Relaxed structures from a DFT study of anatase TiO2 with 1 Sb for Ti and 1 N for O in 8 formula units; lowest arrangement found, stress-free

They can include metastable forms, forms that only their symmetry keeps from distorting, and reference structures, such as a clean host or a free molecule. Many lattices were held, and may come from another functional. Learned potentials proposed many of the starting structures, and made any amorphous part.

A crystal, started in the anatase structure (Ti7SbNO15), loosely relaxed in PBEsol with the lattice free:
{"group": "Cmm2", "cell": {"a": 7.566, "b": 7.64, "c": 9.658}, "sites": [["N", "2a", 0, 0, 0.2066], ["O", "2a", 0, 0, 0.7847], ["O", "2b", 0, 0.5, 0.2033], ["O", "2b", 0, 0.5, 0.7911], ["O", "4c", 0.25, 0.25, 0.2964], ["O", "4c", 0.25, 0.25, 0.7037], ["O", "4d", 0.2452, 0, 0.951], ["O", "4d", 0.2499, 0.5, 0.5402], ["O", "4e", 0, 0.2489, 0.042], ["O", "4e", 0, 0.2505, 0.4597], ["Sb", "2b", 0, 0.5, 0.9981], ["Ti", "2a", 0, 0, 0.0111], ["Ti", "4c", 0.25, 0.25, 0.499], ["Ti", "4d", 0.2415, 0, 0.7409], ["Ti", "4e", 0, 0.2411, 0.2545]]}

A crystal, started in the anatase structure (Ti7SbNO15), loosely relaxed in PBEsol with the lattice free:
{"group": "Cmm2", "cell": {"a": 7.587, "b": 7.606, "c": 9.695}, "sites": [["N", "2b", 0, 0.5, 0.7093], ["O", "2a", 0, 0, 0.2889], ["O", "2a", 0, 0, 0.7015], ["O", "2b", 0, 0.5, 0.2948], ["O", "4c", 0.25, 0.25, 0.2053], ["O", "4c", 0.25, 0.25, 0.7999], ["O", "4d", 0.2452, 0, 0.4503], ["O", "4d", 0.2485, 0.5, 0.0426], ["O", "4e", 0, 0.2445, 0.5425], ["O", "4e", 0, 0.2489, 0.9613], ["Sb", "2b", 0, 0.5, 0.5025], ["Ti", "2a", 0, 0, 0.5048], ["Ti", "4c", 0.25, 0.25, 0], ["Ti", "4d", 0.2435, 0, 0.2434], ["Ti", "4e", 0, 0.2537, 0.7579]]}

A crystal, started in the anatase structure (Ti7SbNO15), loosely relaxed in PBEsol with the lattice free:
{"group": "Cm", "cell": {"a": 7.582, "b": 7.646, "c": 9.613, "beta": 90.03}, "sites": [["N", "2a", 0.4994, 0, 0.2875], ["O", "2a", 0.0015, 0, 0.2924], ["O", "2a", 0.0042, 0, 0.705], ["O", "2a", 0.2493, 0.5, 0.9557], ["O", "2a", 0.2501, 0, 0.5427], ["O", "2a", 0.2512, 0.5, 0.5407], ["O", "2a", 0.2514, 0, 0.9554], ["O", "2a", 0.4975, 0, 0.7074], ["O", "4b", 0.0003, 0.2479, 0.0408], ["O", "4b", 0.0006, 0.2488, 0.4577], ["O", "4b", 0.2503, 0.2504, 0.2056], ["O", "4b", 0.2506, 0.2466, 0.7938], ["Sb", "2a", 0.251, 0.5, 0.7483], ["Ti", "2a", 0.0062, 0, 0.4869], ["Ti", "2a", 0.2529, 0, 0.7467], ["Ti", "2a", 0.497, 0, 0.4834], ["Ti", "4b", 0.0004, 0.2567, 0.251], ["Ti", "4b", 0.2492, 0.244, 0.006]]}

A crystal, started in the anatase structure (Ti7SbNO15), relaxed in PBEsol with the lattice free:
{"group": "Cm", "cell": {"a": 7.602, "b": 7.576, "c": 9.701, "beta": 90.02}, "sites": [["N", "2a", 0.0034, 0, 0.7038], ["O", "2a", 0.2413, 0.5, 0.9613], ["O", "2a", 0.2447, 0, 0.9623], ["O", "2a", 0.2458, 0.5, 0.5408], ["O", "2a", 0.2548, 0, 0.545], ["O", "2a", 0.4932, 0.5, 0.2902], ["O", "2a", 0.4949, 0, 0.2935], ["O", "2a", 0.4993, 0, 0.7048], ["O", "4b", 0.0009, 0.2491, 0.455], ["O", "4b", 0.2447, 0.2492, 0.2111], ["O", "4b", 0.2495, 0.2459, 0.8034], ["O", "4b", 0.4945, 0.251, 0.0485], ["Sb", "2a", 0.2506, 0.5, 0.7517], ["Ti", "2a", 0.0015, 0.5, 0.4946], ["Ti", "2a", 0.0122, 0, 0.5035], ["Ti", "2a", 0.2406, 0, 0.7526], ["Ti", "4b", 0.244, 0.2451, 0.0105], ["Ti", "4b", 0.4939, 0.253, 0.2537]]}

A crystal, started in the anatase structure (Ti7SbNO15), relaxed in r2SCAN+rVV10 with the lattice free:
{"group": "Cm", "cell": {"a": 7.611, "b": 7.58, "c": 9.658, "beta": 90.0}, "sites": [["N", "2a", 0.0025, 0, 0.7054], ["O", "2a", 0.2415, 0.5, 0.9613], ["O", "2a", 0.2455, 0, 0.9627], ["O", "2a", 0.2456, 0.5, 0.5412], ["O", "2a", 0.2542, 0, 0.5445], ["O", "2a", 0.4941, 0.5, 0.2896], ["O", "2a", 0.4954, 0, 0.2933], ["O", "2a", 0.5, 0, 0.7067], ["O", "4b", 0.0003, 0.2492, 0.456], ["O", "4b", 0.2451, 0.2493, 0.2113], ["O", "4b", 0.2494, 0.2469, 0.8016], ["O", "4b", 0.4949, 0.2512, 0.0475], ["Sb", "2a", 0.25, 0.5, 0.7519], ["Ti", "2a", 0.0004, 0.5, 0.4955], ["Ti", "2a", 0.0104, 0, 0.5045], ["Ti", "2a", 0.24, 0, 0.7523], ["Ti", "4b", 0.2448, 0.2452, 0.0099], ["Ti", "4b", 0.4942, 0.2531, 0.2536]]}

A crystal, started in the anatase structure (Ti7SbNO15), relaxed in LDA with the lattice free:
{"group": "Cm", "cell": {"a": 7.543, "b": 7.518, "c": 9.617, "beta": 90.01}, "sites": [["N", "2a", 0.009, 0.5, 0.2957], ["O", "2a", 0.0047, 0, 0.2951], ["O", "2a", 0.2459, 0, 0.0382], ["O", "2a", 0.2507, 0.5, 0.0376], ["O", "2a", 0.2516, 0, 0.4597], ["O", "2a", 0.2603, 0.5, 0.4553], ["O", "2a", 0.4976, 0, 0.7097], ["O", "2a", 0.4997, 0.5, 0.7072], ["O", "4b", 0.0065, 0.2507, 0.5446], ["O", "4b", 0.2496, 0.2509, 0.7883], ["O", "4b", 0.2549, 0.2541, 0.1967], ["O", "4b", 0.4997, 0.2484, 0.9517], ["Sb", "2a", 0.256, 0, 0.2483], ["Ti", "2a", 0.0064, 0, 0.5055], ["Ti", "2a", 0.0169, 0.5, 0.4969], ["Ti", "2a", 0.2466, 0.5, 0.2475], ["Ti", "4b", 0.2492, 0.2548, 0.9895], ["Ti", "4b", 0.499, 0.2472, 0.7464]]}
